Relaxed structures from a DFT study of a Si dangling bond (backed by three C) near the interface of SiO2 on the polar faces of 4H-SiC (model 3)

They can include metastable forms and reference structures, such as a clean host or a free molecule. Learned potentials proposed many of the starting structures, and made any amorphous part.

A periodic cell (C91H7O62Si119, charge -1), relaxed in r2SCAN:
279
Lattice="11.0972 0 0 -0.4268 11.089 0 -0.2774 0.1456 26.3739" pbc="T T T"
C 4.123 4.503 0.595
C 3.272 7.49 0.577
C 0.036 0.057 0.732
C 8.03 0.794 0.658
C 5.027 1.531 0.683
C 1.958 2.189 0.738
C 10.128 3.017 0.714
C 7.133 3.77 0.665
C 1.153 5.226 0.73
C 6.311 6.714 0.744
C 5.508 9.65 0.662
C 9.297 5.972 0.778
C 0.331 8.178 0.776
C 8.509 8.99 0.806
C 2.413 10.415 0.825
Si 3.714 2.757 1.226
Si 9.771 1.269 1.264
Si 6.735 2.033 1.3
Si 0.725 3.502 1.325
Si 8.848 4.247 1.311
Si 5.849 4.987 1.297
Si 2.863 5.744 1.257
Si 8.029 7.209 1.331
Si 5.012 7.946 1.29
Si 4.186 10.89 1.27
Si -0.106 6.461 1.357
Si 2.027 8.663 1.364
Si 10.228 9.451 1.396
Si 7.173 10.19 1.359
Si 1.623 0.549 1.607
C 9.729 1.279 3.184
C 6.725 2.026 3.183
C 3.721 2.764 3.151
C 0.746 3.501 3.215
C 8.853 4.239 3.201
C 5.858 4.984 3.181
C 2.883 5.734 3.164
C -0.098 6.462 3.236
C 8.015 7.22 3.213
C 5.008 7.944 3.182
C 2.038 8.669 3.246
C 7.163 10.167 3.226
C 4.167 10.892 3.181
C 10.176 9.429 3.268
C 1.613 0.546 3.394
Si 6.298 0.302 3.837
Si 8.438 2.511 3.828
Si 5.435 3.259 3.812
Si 2.456 4.004 3.821
Si 7.576 5.478 3.829
Si 4.582 6.219 3.824
Si 6.722 8.435 3.839
Si 3.743 9.172 3.85
Si 3.342 1.051 3.877
Si 0.31 1.796 3.898
Si 10.564 4.739 3.852
Si 1.609 6.947 3.863
Si 9.725 7.699 3.871
Si 0.766 9.889 3.937
Si 8.879 10.656 3.864
C 6.297 0.299 5.723
C 8.436 2.511 5.721
C 5.441 3.258 5.708
C 2.461 4.002 5.721
C 10.572 4.74 5.741
C 7.577 5.476 5.72
C 4.586 6.218 5.717
C 6.721 8.429 5.727
C 3.742 9.175 5.739
C 3.327 1.047 5.76
C 0.319 1.788 5.774
C 1.611 6.952 5.75
C 9.719 7.696 5.756
C 0.761 9.902 5.804
C 8.868 10.649 5.75
Si 6.722 2.024 6.345
Si 5.866 4.986 6.347
Si 1.608 0.553 6.405
Si 9.712 1.284 6.382
Si 3.74 2.775 6.367
Si 0.756 3.514 6.384
Si 8.863 4.242 6.351
Si 2.887 5.723 6.373
Si -0.096 6.465 6.386
Si 8.008 7.2 6.364
Si 5.015 7.938 6.367
Si 2.045 8.671 6.401
Si 10.143 9.416 6.41
Si 7.152 10.153 6.359
Si 4.171 10.895 6.378
C 6.72 2.02 8.223
C 3.731 2.773 8.244
C 8.87 4.243 8.223
C 5.863 4.986 8.227
C 8.013 7.202 8.239
C 7.15 10.147 8.233
C 1.602 0.552 8.292
C 9.716 1.277 8.253
C 0.759 3.512 8.267
C 2.883 5.725 8.258
C -0.09 6.473 8.268
C 5.012 7.934 8.25
C 2.042 8.676 8.278
C 10.144 9.417 8.29
C 4.161 10.892 8.255
Si 7.156 3.755 8.835
Si 10.985 0.05 8.947
Si 8.008 0.781 8.86
Si 5.002 1.537 8.869
Si 2.036 2.28 8.922
Si 10.144 3.001 8.879
Si 4.153 4.491 8.889
Si 1.179 5.238 8.921
Si 9.298 5.974 8.879
Si 6.311 6.713 8.878
Si 3.309 7.44 8.921
Si 0.338 8.196 8.938
Si 8.432 8.922 8.908
Si 5.445 9.658 8.882
Si 2.455 10.401 8.915
C 7.999 0.771 10.731
C 4.992 1.535 10.749
C 7.159 3.754 10.697
C 9.315 5.959 10.747
C 6.33 6.716 10.746
C 2.038 2.283 10.828
C 10.145 2.985 10.757
C 4.145 4.489 10.777
C 1.168 5.245 10.808
C 3.307 7.433 10.83
C 0.376 8.212 10.826
C 8.417 8.925 10.787
C 5.437 9.652 10.766
C 2.453 10.408 10.807
C 10.546 11.124 10.847
Si 6.721 2.022 11.28
Si 8.878 4.244 11.317
Si 5.879 4.995 11.309
Si 1.587 0.545 11.442
Si 9.674 1.274 11.43
Si 0.735 3.524 11.412
Si 5.036 7.911 11.391
Si 7.152 10.139 11.381
Si 4.166 10.891 11.386
Si 3.755 2.78 11.461
Si 2.861 5.703 11.469
Si -0.126 6.525 11.482
Si 8.09 7.183 11.466
Si 2.052 8.697 11.484
Si 10.118 9.326 11.551
C 6.714 1.993 13.088
C 8.901 4.259 13.143
C 5.851 4.977 13.126
C 1.611 0.593 13.332
C 0.708 3.516 13.299
C 5.027 7.885 13.274
C 7.149 10.106 13.267
C 4.188 10.884 13.27
C 9.611 1.306 13.364
C 3.79 2.784 13.44
C 2.873 5.68 13.434
C -0.01 6.448 13.419
C 7.969 7.072 13.415
Si 9.72 7.706 13.392
C 2.076 8.726 13.429
C 10.175 9.525 13.558
Si 6.322 0.329 13.764
Si 0.241 1.795 13.85
Si 3.363 1.032 13.91
Si 8.28 2.653 13.861
Si 5.643 3.293 13.886
Si 10.513 4.758 13.902
Si 7.521 5.258 13.905
Si 4.636 6.138 13.86
Si 6.735 8.353 13.868
Si 2.389 3.923 14.033
Si 1.663 6.996 14.045
Si 3.846 9.163 13.959
Si 8.782 10.673 14.027
Si 0.812 10.005 14.093
C 7.149 3.703 15.114
O 6.413 0.549 15.387
O 3.446 0.875 15.541
O 0.107 1.874 15.471
O 10.18 4.818 15.537
O 4.843 5.946 15.483
O 6.69 8.294 15.499
O 4.201 9.16 15.601
O 2.065 3.654 15.678
O 1.824 7.22 15.685
O 1.061 10.249 15.743
O 8.428 10.7 15.663
H 7.157 3.699 16.199
Si 1.038 2.66 16.524
Si 5.517 8.768 16.505
Si 7.07 11.114 16.459
Si 2.437 0.189 16.598
Si 10.518 4.886 17.107
Si 4.699 6.053 17.074
Si 1.876 6.762 17.229
O 1.736 1.465 17.349
O 6.254 9.976 17.309
O 7.86 1.224 17.469
O 0.046 3.452 17.533
O 0.564 5.924 17.483
O 3.169 5.851 17.515
O 5.175 7.547 17.517
O 5.518 4.88 17.812
O 2.77 10.56 17.823
O 9.329 5.478 18.05
O 1.853 7.854 18.429
Si 7.584 1.676 18.967
O 7.039 3.195 19.047
Si 5.726 4.121 19.217
O 10.522 7.655 19.433
Si 2.6 10.544 19.428
Si 9.645 6.271 19.453
O 4.47 3.189 19.646
O 6.514 0.693 19.707
Si 0.927 8.23 19.713
O 8.987 1.6 19.779
O 1.17 9.843 19.826
O 3.841 9.622 19.939
O 8.198 6.678 20.033
O 3.079 0.944 20.084
O 5.979 5.239 20.358
O 10.451 5.186 20.37
O 5.908 7.896 20.517
Si 3.855 2.191 20.775
Si 6.785 6.568 20.796
Si 4.791 8.941 21.052
O 1.372 7.645 21.172
Si 6.278 0.612 21.32
Si 9.054 1.693 21.384
O 5.032 1.563 21.7
O 2.919 3.053 21.765
O 9.415 3.193 21.819
Si 10.362 4.496 21.826
O 5.581 10.171 21.777
O 10.132 0.665 21.997
O 7.611 1.239 21.994
O 2.783 5.699 22.092
O 3.837 8.113 22.052
Si 2.476 7.28 22.298
O 7.109 6.402 22.379
O 0.691 4.133 22.466
Si 2.293 4.255 22.634
O 9.646 5.566 22.78
O 8.739 9.643 23.246
Si 8.259 6.006 23.433
Si 9.502 11.064 23.438
O 2.018 7.605 23.856
O -0.125 11.023 24.104
O 2.708 4.195 24.213
O 8.675 7.288 24.306
Si 8.059 8.749 24.414
O 9.032 0.841 24.456
O 7.772 4.917 24.493
O 6.452 8.623 24.509
O 5.282 4.142 24.596
O 7.142 2.436 24.652
O 4.08 6.413 24.747
O 3.963 9.118 24.674
O 5.964 11.109 24.653
Si 3.17 7.739 25.047
Si 3.922 4.831 25.107
Si 7.594 0.999 25.183
Si 6.759 3.883 25.191
Si 5.388 9.681 25.184
Si 0.822 0.395 25.555
O 1.364 1.969 25.688
O 8.539 9.451 25.779
O 1.745 10.55 25.772
H 4.756 1.661 25.958
H 9.884 3.186 25.989
H 0.823 5.365 26.005
H 6.053 6.856 26.023
H 9.057 6.13 26.064
H 0.054 8.335 26.052

A periodic cell (C91H7O62Si119, net moment 1 μB), relaxed in r2SCAN:
279
Lattice="11.0972 0 0 -0.4268 11.089 0 -0.2774 0.1456 26.3739" pbc="T T T"
C 4.121 4.498 0.596
C 3.27 7.487 0.58
C 0.035 0.054 0.739
C 8.029 0.79 0.662
C 5.027 1.527 0.689
C 1.956 2.186 0.742
C 10.127 3.014 0.719
C 7.133 3.766 0.668
C 1.151 5.223 0.734
C 6.31 6.711 0.75
C 5.506 9.647 0.667
C 9.295 5.969 0.783
C 0.33 8.175 0.782
C 8.507 8.985 0.811
C 2.413 10.412 0.832
Si 3.713 2.754 1.225
Si 9.769 1.265 1.265
Si 6.735 2.029 1.3
Si 0.723 3.499 1.325
Si 8.846 4.244 1.312
Si 5.847 4.983 1.295
Si 2.863 5.741 1.256
Si 8.027 7.206 1.333
Si 5.009 7.943 1.291
Si 4.187 10.886 1.272
Si -0.107 6.458 1.358
Si 2.026 8.659 1.365
Si 10.226 9.448 1.397
Si 7.171 10.186 1.36
Si 1.622 0.545 1.611
C 9.727 1.276 3.191
C 6.725 2.022 3.19
C 3.72 2.761 3.155
C 0.745 3.499 3.22
C 8.852 4.237 3.207
C 5.857 4.981 3.185
C 2.882 5.731 3.169
C -0.099 6.46 3.242
C 8.014 7.217 3.22
C 5.007 7.942 3.189
C 7.163 10.164 3.232
C 4.167 10.889 3.189
C 2.037 8.666 3.252
C 10.175 9.426 3.275
C 1.612 0.544 3.401
Si 6.299 0.298 3.84
Si 8.437 2.509 3.828
Si 5.435 3.256 3.811
Si 2.456 4.001 3.819
Si 7.574 5.475 3.829
Si 4.581 6.216 3.823
Si 6.721 8.432 3.84
Si 3.342 1.048 3.877
Si 0.309 1.793 3.898
Si 10.563 4.736 3.852
Si 1.608 6.944 3.863
Si 9.724 7.696 3.871
Si 3.741 9.169 3.852
Si 0.765 9.886 3.937
Si 8.877 10.653 3.865
C 6.3 0.294 5.735
C 8.435 2.511 5.728
C 5.441 3.255 5.712
C 2.461 4 5.725
C 10.571 4.739 5.747
C 7.577 5.475 5.726
C 4.586 6.216 5.721
C 6.72 8.427 5.735
C 3.739 9.173 5.749
C 3.328 1.044 5.764
C 0.319 1.787 5.778
C 1.61 6.95 5.757
C 9.718 7.694 5.763
C 0.76 9.9 5.811
C 8.868 10.647 5.758
Si 6.723 2.022 6.345
Si 5.865 4.983 6.343
Si 1.61 0.552 6.399
Si 9.712 1.284 6.379
Si 3.74 2.773 6.363
Si 0.756 3.513 6.379
Si 8.863 4.242 6.352
Si 2.887 5.72 6.369
Si -0.097 6.464 6.384
Si 8.007 7.199 6.363
Si 5.013 7.935 6.366
Si 2.04 8.669 6.405
Si 10.142 9.414 6.407
Si 7.155 10.148 6.366
Si 4.171 10.893 6.378
C 6.72 2.018 8.229
C 3.733 2.771 8.247
C 8.871 4.247 8.235
C 5.862 4.984 8.231
C 8.013 7.202 8.248
C 1.605 0.553 8.294
C 9.715 1.279 8.255
C 0.761 3.512 8.27
C 2.883 5.723 8.261
C -0.091 6.474 8.276
C 5.009 7.932 8.256
C 2.034 8.674 8.295
C 10.144 9.418 8.299
C 7.156 10.139 8.255
C 4.162 10.89 8.261
Si 7.155 3.752 8.834
Si 10.988 0.057 8.928
Si 8.007 0.781 8.861
Si 5.003 1.535 8.87
Si 2.04 2.282 8.916
Si 10.146 3.002 8.873
Si 4.152 4.488 8.885
Si 1.181 5.237 8.909
Si 9.298 5.978 8.88
Si 6.306 6.71 8.866
Si 3.306 7.437 8.92
Si 0.328 8.195 8.944
Si 8.442 8.914 8.919
Si 5.444 9.656 8.883
Si 2.457 10.401 8.916
C 8.001 0.769 10.735
C 7.159 3.754 10.698
C 6.313 6.713 10.744
C 10.981 0.065 10.839
C 4.992 1.534 10.755
C 2.043 2.288 10.826
C 10.146 2.993 10.754
C 4.144 4.489 10.78
C 1.175 5.24 10.809
C 9.316 5.982 10.767
C 3.297 7.433 10.832
C 8.452 8.904 10.835
C 5.441 9.649 10.769
C 2.453 10.406 10.811
C 0.334 8.21 10.867
Si 6.72 2.021 11.285
Si 8.877 4.246 11.313
Si 5.872 4.985 11.309
Si 1.604 0.559 11.441
Si 9.665 1.292 11.428
Si 0.738 3.516 11.413
Si 8.02 7.158 11.436
Si 5.021 7.919 11.393
Si 7.152 10.138 11.391
Si 4.169 10.891 11.392
Si 3.759 2.779 11.467
Si 2.87 5.702 11.475
Si -0.088 6.478 11.462
Si 2.047 8.697 11.494
Si 10.147 9.437 11.516
C 6.714 2.001 13.096
C 8.903 4.258 13.136
C 5.854 4.989 13.126
C 1.605 0.592 13.325
C 0.707 3.521 13.295
C 5.026 7.886 13.268
C 7.138 10.114 13.267
C 4.188 10.887 13.276
C 9.611 1.304 13.355
C 3.79 2.785 13.449
C 2.865 5.68 13.437
C -0.057 6.485 13.384
C 8.018 7.11 13.367
C 2.078 8.726 13.431
C 10.155 9.473 13.485
Si 6.32 0.337 13.776
Si 0.238 1.799 13.847
Si 3.36 1.029 13.92
Si 8.282 2.658 13.863
Si 5.645 3.303 13.894
Si 10.511 4.761 13.891
Si 7.532 5.267 13.886
Si 4.631 6.143 13.867
Si 6.736 8.357 13.851
Si 2.387 3.919 14.044
Si 1.652 6.999 14.04
Si 9.715 7.687 13.998
Si 3.852 9.165 13.967
Si 8.774 10.668 14.006
Si 0.808 9.998 14.075
C 7.161 3.732 15.113
O 6.438 0.559 15.393
O 3.425 0.852 15.544
O 0.091 1.871 15.46
O 10.206 4.831 15.522
O 4.85 5.943 15.479
O 6.698 8.257 15.478
O 4.219 9.149 15.601
O 8.451 10.686 15.64
O 2.05 3.643 15.68
O 1.784 7.2 15.677
O 1.018 10.248 15.721
H 7.169 3.728 16.198
Si 1.015 2.652 16.527
Si 5.541 8.75 16.5
Si 7.1 11.108 16.459
Si 2.404 0.173 16.599
Si 10.51 4.886 17.107
Si 4.707 6.046 17.077
Si 1.867 6.756 17.232
O 1.708 1.451 17.344
O 6.29 9.956 17.287
O 7.901 1.208 17.467
O 0.005 3.435 17.52
O 0.583 5.882 17.501
O 3.174 5.862 17.496
O 5.199 7.536 17.513
O 5.517 4.864 17.801
O 2.735 10.536 17.814
O 9.319 5.493 18.029
O 1.837 7.855 18.418
Si 7.603 1.669 18.965
O 7.045 3.183 19.019
Si 5.73 4.105 19.209
Si 9.631 6.27 19.447
O 10.515 7.648 19.425
Si 2.591 10.532 19.427
O 4.473 3.173 19.628
O 6.531 0.682 19.693
Si 0.917 8.22 19.716
O 9 1.604 19.783
O 1.164 9.832 19.833
O 3.841 9.615 19.921
O 8.183 6.678 20.018
O 3.074 0.938 20.066
O 5.983 5.221 20.349
O 10.428 5.171 20.354
O 5.889 7.876 20.511
Si 3.854 2.181 20.763
Si 6.777 6.556 20.793
Si 4.784 8.934 21.044
O 1.365 7.624 21.166
Si 6.283 0.601 21.307
Si 9.058 1.69 21.39
O 5.034 1.549 21.68
O 2.925 3.049 21.754
O 9.415 3.188 21.83
Si 10.36 4.494 21.819
O 5.584 10.16 21.761
O 10.133 0.659 22.002
O 7.611 1.232 21.987
O 3.822 8.124 22.049
O 2.796 5.696 22.09
Si 2.473 7.274 22.296
O 0.696 4.137 22.446
O 7.109 6.392 22.374
Si 2.298 4.252 22.624
O 9.649 5.568 22.773
O 8.737 9.638 23.251
Si 8.26 6 23.429
Si 9.502 11.057 23.441
O 2.015 7.597 23.855
O -0.125 11.014 24.11
O 2.708 4.188 24.207
O 8.67 7.28 24.308
Si 8.058 8.742 24.417
O 9.033 0.834 24.461
O 7.777 4.909 24.491
O 6.451 8.617 24.517
O 5.283 4.138 24.6
O 7.141 2.431 24.657
O 3.959 9.115 24.679
O 5.962 11.104 24.658
O 4.079 6.409 24.752
Si 3.167 7.735 25.045
Si 3.919 4.826 25.103
Si 7.594 0.993 25.183
Si 6.761 3.879 25.189
Si 5.385 9.676 25.185
Si 0.822 0.391 25.557
O 1.362 1.966 25.695
O 8.542 9.441 25.785
O 1.746 10.547 25.78
H 4.756 1.655 25.963
H 9.882 3.183 25.994
H 0.82 5.362 26.009
H 6.051 6.855 26.028
H 9.052 6.129 26.068
H 0.052 8.332 26.058

A periodic cell (C91H7O62Si119, charge +1), relaxed in r2SCAN:
279
Lattice="11.0972 0 0 -0.4268 11.089 0 -0.2774 0.1456 26.3739" pbc="T T T"
C 4.122 4.498 0.596
C 3.272 7.487 0.582
C 0.037 0.054 0.739
C 8.03 0.79 0.662
C 5.028 1.527 0.688
C 1.958 2.185 0.742
C 10.128 3.014 0.718
C 7.134 3.766 0.667
C 1.153 5.222 0.734
C 6.31 6.71 0.75
C 5.507 9.647 0.667
C 9.296 5.968 0.783
C 0.331 8.174 0.781
C 8.508 8.985 0.811
C 2.414 10.411 0.833
Si 3.715 2.754 1.221
Si 9.77 1.264 1.26
Si 6.736 2.029 1.295
Si 0.724 3.499 1.322
Si 8.847 4.243 1.308
Si 5.848 4.982 1.291
Si 2.864 5.741 1.252
Si 8.027 7.205 1.33
Si 5.01 7.943 1.288
Si 4.188 10.886 1.269
Si -0.106 6.457 1.354
Si 2.027 8.659 1.363
Si 10.227 9.448 1.393
Si 7.171 10.186 1.357
Si 1.623 0.545 1.609
C 9.728 1.276 3.191
C 6.725 2.022 3.19
C 3.721 2.761 3.156
C 0.745 3.499 3.22
C 8.853 4.237 3.207
C 5.857 4.98 3.186
C 2.883 5.73 3.17
C -0.099 6.459 3.243
C 8.014 7.216 3.221
C 5.008 7.941 3.189
C 7.163 10.163 3.233
C 4.167 10.889 3.19
C 2.038 8.666 3.254
C 10.175 9.426 3.275
C 1.613 0.544 3.402
Si 6.299 0.299 3.836
Si 8.437 2.509 3.823
Si 5.435 3.256 3.806
Si 2.457 4.001 3.815
Si 10.563 4.736 3.847
Si 7.574 5.475 3.823
Si 4.582 6.215 3.818
Si 6.721 8.432 3.835
Si 3.742 9.169 3.848
Si 3.343 1.048 3.873
Si 0.309 1.793 3.893
Si 1.609 6.943 3.858
Si 9.724 7.696 3.865
Si 0.766 9.886 3.932
Si 8.877 10.653 3.859
C 6.299 0.294 5.735
C 8.435 2.51 5.729
C 5.441 3.255 5.714
C 2.461 3.999 5.727
C 10.571 4.738 5.748
C 7.576 5.474 5.727
C 4.586 6.216 5.723
C 6.72 8.427 5.736
C 3.328 1.045 5.766
C 0.319 1.787 5.78
C 1.611 6.95 5.758
C 9.719 7.694 5.763
C 3.739 9.173 5.75
C 0.76 9.9 5.812
C 8.868 10.647 5.758
Si 6.722 2.021 6.34
Si 8.862 4.241 6.345
Si 5.864 4.982 6.338
Si 1.61 0.553 6.393
Si 9.712 1.284 6.373
Si 3.74 2.773 6.36
Si 0.757 3.513 6.374
Si 2.887 5.719 6.364
Si -0.096 6.462 6.374
Si 8.006 7.198 6.353
Si 5.013 7.935 6.36
Si 2.041 8.669 6.397
Si 10.143 9.415 6.397
Si 7.154 10.149 6.358
Si 4.171 10.893 6.373
C 6.719 2.017 8.231
C 8.87 4.244 8.236
C 5.862 4.983 8.234
C 8.011 7.2 8.248
C 1.605 0.553 8.297
C 9.715 1.279 8.258
C 3.732 2.771 8.25
C 0.76 3.511 8.273
C 2.883 5.722 8.265
C -0.091 6.472 8.276
C 5.009 7.932 8.258
C 2.037 8.674 8.295
C 10.144 9.418 8.299
C 7.154 10.14 8.254
C 4.162 10.89 8.263
Si 7.154 3.75 8.831
Si 10.989 0.059 8.917
Si 8.006 0.782 8.857
Si 5.002 1.535 8.868
Si 2.04 2.282 8.915
Si 10.146 3.002 8.87
Si 4.152 4.487 8.884
Si 1.182 5.235 8.901
Si 9.297 5.973 8.864
Si 6.304 6.709 8.857
Si 3.306 7.436 8.916
Si 0.332 8.194 8.925
Si 8.438 8.916 8.899
Si 5.442 9.657 8.879
Si 2.458 10.401 8.911
C 8 0.769 10.736
C 7.158 3.753 10.701
C 6.309 6.712 10.748
C -0.115 0.069 10.846
C 4.991 1.535 10.758
C 2.041 2.288 10.832
C 10.146 2.991 10.758
C 4.143 4.49 10.787
C 1.179 5.236 10.816
C 9.313 5.979 10.764
C 3.296 7.432 10.835
C 8.449 8.906 10.829
C 5.44 9.65 10.771
C 2.453 10.406 10.813
C 0.337 8.208 10.861
Si 6.717 2.02 11.285
Si 8.874 4.238 11.312
Si 5.871 4.98 11.312
Si 1.61 0.56 11.445
Si 9.659 1.294 11.429
Si 0.735 3.51 11.418
Si -0.083 6.47 11.417
Si 8.011 7.158 11.391
Si 5.018 7.923 11.394
Si 7.146 10.144 11.386
Si 4.169 10.893 11.393
Si 3.757 2.779 11.47
Si 2.875 5.704 11.481
Si 2.055 8.7 11.492
Si 10.148 9.441 11.459
C 6.712 2.001 13.098
C 8.9 4.254 13.139
C 5.857 4.991 13.132
C 1.603 0.59 13.331
C 0.704 3.525 13.303
C 5.03 7.885 13.27
C 7.137 10.116 13.266
C 4.187 10.888 13.281
C 9.612 1.298 13.358
C 2.862 5.683 13.449
C -0.058 6.488 13.399
C 8.021 7.113 13.384
C 2.084 8.727 13.435
C 3.787 2.788 13.458
C 10.153 9.463 13.525
Si 9.718 7.696 13.689
Si 6.316 0.341 13.782
Si 3.361 1.03 13.931
Si 0.238 1.798 13.854
Si 8.278 2.648 13.87
Si 5.641 3.301 13.899
Si 10.5 4.746 13.906
Si 7.53 5.241 13.903
Si 4.634 6.143 13.878
Si 6.727 8.375 13.859
Si 3.861 9.169 13.974
Si 8.755 10.678 14.019
Si 2.385 3.919 14.06
Si 1.672 7.011 14.058
Si 0.833 10.001 14.09
C 7.16 3.721 15.123
O 6.443 0.559 15.396
O 0.083 1.868 15.464
O 10.196 4.875 15.528
O 4.865 5.945 15.485
O 6.711 8.252 15.481
O 3.421 0.849 15.552
O 4.232 9.144 15.604
O 8.45 10.682 15.649
O 2.038 3.64 15.688
O 1.754 7.209 15.69
O 1.018 10.247 15.73
H 7.162 3.709 16.209
Si 1.003 2.648 16.538
Si 5.55 8.745 16.512
Si 7.1 11.115 16.475
Si 2.405 0.174 16.618
Si 10.502 4.89 17.125
Si 4.717 6.041 17.087
Si 1.867 6.755 17.25
O 6.298 9.953 17.291
O 1.698 1.45 17.351
O 7.903 1.216 17.472
O -0.025 3.427 17.513
O 0.594 5.864 17.508
O 3.178 5.865 17.483
O 5.212 7.531 17.519
O 5.52 4.856 17.802
O 2.735 10.533 17.822
O 9.313 5.516 18.028
O 1.834 7.853 18.429
Si 7.608 1.672 18.978
O 7.05 3.187 19.022
Si 5.732 4.102 19.22
O 10.512 7.653 19.424
Si 2.592 10.533 19.441
Si 9.624 6.278 19.462
O 4.474 3.17 19.628
O 6.534 0.682 19.695
Si 0.913 8.223 19.731
O 9.008 1.606 19.785
O 1.162 9.834 19.837
O 3.842 9.616 19.925
O 8.177 6.685 20.026
O 3.073 0.941 20.066
O 10.424 5.169 20.349
O 5.98 5.224 20.35
O 5.882 7.876 20.515
Si 3.854 2.183 20.769
Si 6.771 6.559 20.805
Si 4.782 8.936 21.055
O 1.358 7.624 21.176
Si 6.286 0.602 21.312
Si 9.063 1.69 21.395
O 5.035 1.549 21.681
O 2.924 3.052 21.754
O 9.418 3.19 21.832
Si 10.36 4.496 21.82
O 5.586 10.162 21.766
O 10.137 0.657 22.003
O 7.613 1.235 21.988
O 2.797 5.699 22.091
O 3.814 8.13 22.055
Si 2.469 7.274 22.304
O 0.697 4.144 22.445
O 7.103 6.392 22.383
Si 2.298 4.255 22.626
O 9.646 5.578 22.762
O 8.74 9.634 23.251
Si 8.261 6 23.432
Si 9.505 11.053 23.441
O 2.011 7.596 23.862
O -0.123 11.011 24.109
O 2.709 4.189 24.208
O 8.669 7.278 24.316
Si 8.058 8.741 24.417
O 9.035 0.831 24.461
O 7.787 4.903 24.491
O 6.451 8.617 24.517
O 5.287 4.142 24.599
O 7.141 2.429 24.657
O 3.958 9.116 24.681
O 5.962 11.104 24.657
O 4.08 6.411 24.753
Si 3.167 7.735 25.046
Si 3.921 4.827 25.1
Si 7.595 0.991 25.181
Si 6.764 3.878 25.186
Si 5.385 9.675 25.182
Si 0.824 0.391 25.554
O 1.364 1.965 25.696
O 8.54 9.443 25.786
O 1.747 10.546 25.783
H 4.758 1.655 25.963
H 9.883 3.183 25.993
H 0.822 5.362 26.009
H 6.051 6.855 26.028
H 9.054 6.129 26.068
H 0.054 8.331 26.057
